Relaxed structures from a DFT study of an interstitial O2 molecule in amorphous In-Ga-Zn oxide (In:Ga:Zn = 1:1:2)

They can include metastable forms and reference structures, such as a clean host or a free molecule. Learned potentials proposed many of the starting structures, and made any amorphous part.

A periodic cell (Ga18In18O92Zn36, charge -2), relaxed in HSE06:
164
Lattice="12.8336 0 0 0 12.8336 0 0 0 12.8336" pbc="T T T"
O 3.035 7.247 0.032
Zn 4.889 7.951 0.048
O 2.262 12.568 0.05
O 8.082 5.979 0.143
O 7.794 9.406 0.081
O 11.458 5.426 0.163
Zn 5.362 0.133 0.529
Zn 11.558 1.658 0.479
O 9.801 0.802 0.736
O 7.297 12.773 0.688
Zn 8.107 7.673 1.042
Ga 8.215 1.639 1.066
O 4.058 1.792 1.119
O 0.669 7.11 1.194
O 10.123 7.87 1.242
Zn 3.09 11.094 1.236
O 12.483 12.809 1.182
Ga 2.333 1.034 1.424
O 1.263 2.476 1.442
Ga 2.272 6.21 1.439
O 1.584 10.032 1.368
O 9.868 10.694 1.428
Zn 7.846 10.919 1.386
O 5.662 4.544 1.496
O 4.803 11.537 1.696
O 5.393 7.745 1.871
In 11.626 6.562 1.961
O 11.255 2.67 2.17
Zn 4.202 3.443 2.227
In 10.744 12.46 2.273
O 2.847 4.857 2.567
Zn 10.375 9.241 2.626
O 7.968 2.253 2.758
Zn 0.165 3.313 2.83
In 6.289 5.973 2.809
O 7.911 7.201 2.908
Zn 1.109 8.773 2.885
O 2.481 0.057 2.996
O 2.616 7.486 3.025
O 7.061 10.571 3.124
O 11.097 1.633 3.181
O 12.032 8.477 3.211
O 12.21 5.16 3.314
Ga 4.345 8.125 3.303
Ga 5.343 11.107 3.39
Zn 1.03 11.823 3.557
O 9.176 12.473 3.677
O 12.013 11.87 3.927
O 4.707 2.7 4.041
Zn 6.623 2.861 3.953
O 4.24 9.779 4.039
Zn 3.738 0.858 4.297
O 4.882 6.64 4.349
O 9.364 9.428 4.302
Ga 8.405 10.991 4.315
In 9.312 1.653 4.353
O 1.207 10.079 4.423
O 7.019 4.843 4.487
In 2.954 5.735 4.454
Ga 8.415 7.858 4.529
O 5.251 12.447 4.638
O 0.655 3.307 4.729
Zn 12.04 9.666 4.802
O 9.721 6.601 4.989
Ga 12.635 4.895 5.088
Ga 8.755 5.073 5.276
O 9.292 3.394 5.446
O 1.181 6.145 5.39
O 7.271 1.541 5.521
Zn 2.82 9.987 5.455
Ga 11.696 12.535 5.647
O 7.033 7.889 5.711
O 10.404 0.908 6.026
O 3.059 1.504 5.969
O 7.722 11.358 5.993
Ga 6.513 12.783 5.965
Zn 1.226 2.147 6.128
O 3.786 4.985 6.223
O 11.119 10.851 6.191
In 4.408 2.961 6.259
In 6.064 5.943 6.273
O 12.206 8.273 6.283
O 0.444 0.309 6.403
O 2.777 8.246 6.463
O 11.699 5.069 6.648
Zn 10.8 6.84 6.624
Ga 1.044 7.537 6.563
O 2.921 11.489 6.718
Zn 7.883 2.902 6.834
O 8.074 5.476 6.963
Zn 7.057 9.332 6.991
O 6.121 3.739 7.092
Zn 9.415 11.281 7.204
O 5.182 9.738 7.402
Zn 11.959 9.789 7.568
Ga 1.436 12.179 7.638
O 5.721 12.667 7.636
O 1.369 3.409 7.743
Ga 4.404 11.376 7.732
Ga 4.141 8.252 7.754
O 8.735 9.609 7.817
Zn 10.424 1.546 7.872
Zn 2.818 4.733 7.922
O 5.325 6.883 8.018
Zn 12.488 4.159 8.193
O 0.707 10.646 8.24
O 0.726 7.043 8.29
O 8.986 2.898 8.431
O 3.922 3.06 8.442
O 10.284 12.447 8.438
O 10.088 6.806 8.488
In 8.938 5.056 8.797
O 11.782 2.389 8.99
Zn 2.285 2.314 9.119
O 1.662 0.43 9.171
In 5.704 3.604 9.235
O 11.49 9.19 9.338
O 3.25 8.512 9.353
O 4.057 11.627 9.538
O 2.901 5.663 9.617
Ga 1.974 7.234 9.586
In 9.294 8.779 9.566
O 6.671 1.849 9.736
In 11.799 7.119 9.72
O 7.077 5.037 9.846
Zn 6.22 6.856 9.861
In 5.844 12.817 9.862
O 12.366 5.108 10.019
Zn 12.785 1.109 10.09
O 7.275 8.463 10.125
Zn 0.176 10.337 10.072
Ga 10.451 12.105 10.196
In 8.495 2.451 10.548
Zn 11.376 3.538 10.634
Zn 3.585 10.011 10.581
O 9.608 4.293 10.719
O 7.008 11.441 10.8
O 12.238 12.158 10.769
Zn 2.824 0.079 10.897
O 9.438 0.671 10.872
O 0.771 7.367 10.986
O 9.609 10.661 11.007
O 2.409 2.142 11.088
O 10.171 7.614 11.154
O 4.946 3.861 11.345
O 1.767 10.274 11.288
Ga 6.741 9.711 11.37
In 3.595 5.497 11.547
O 4.712 0.467 11.564
O 12.393 2.32 11.723
O 5.427 6.485 11.65
O 4.971 9.563 11.843
Zn 8.378 12.29 11.917
Zn 4.161 2.276 12.005
Zn 0.196 5.637 11.951
Zn 9.785 5.821 12.123
Zn 1.264 3.018 12.41
In 6.631 4.683 12.432
O 12.267 9.691 12.395
O 7.677 2.77 12.506
In 10.251 9.325 12.518
O 1.903 4.877 12.617
In 1.263 8.606 12.619
In 0.387 11.508 12.686
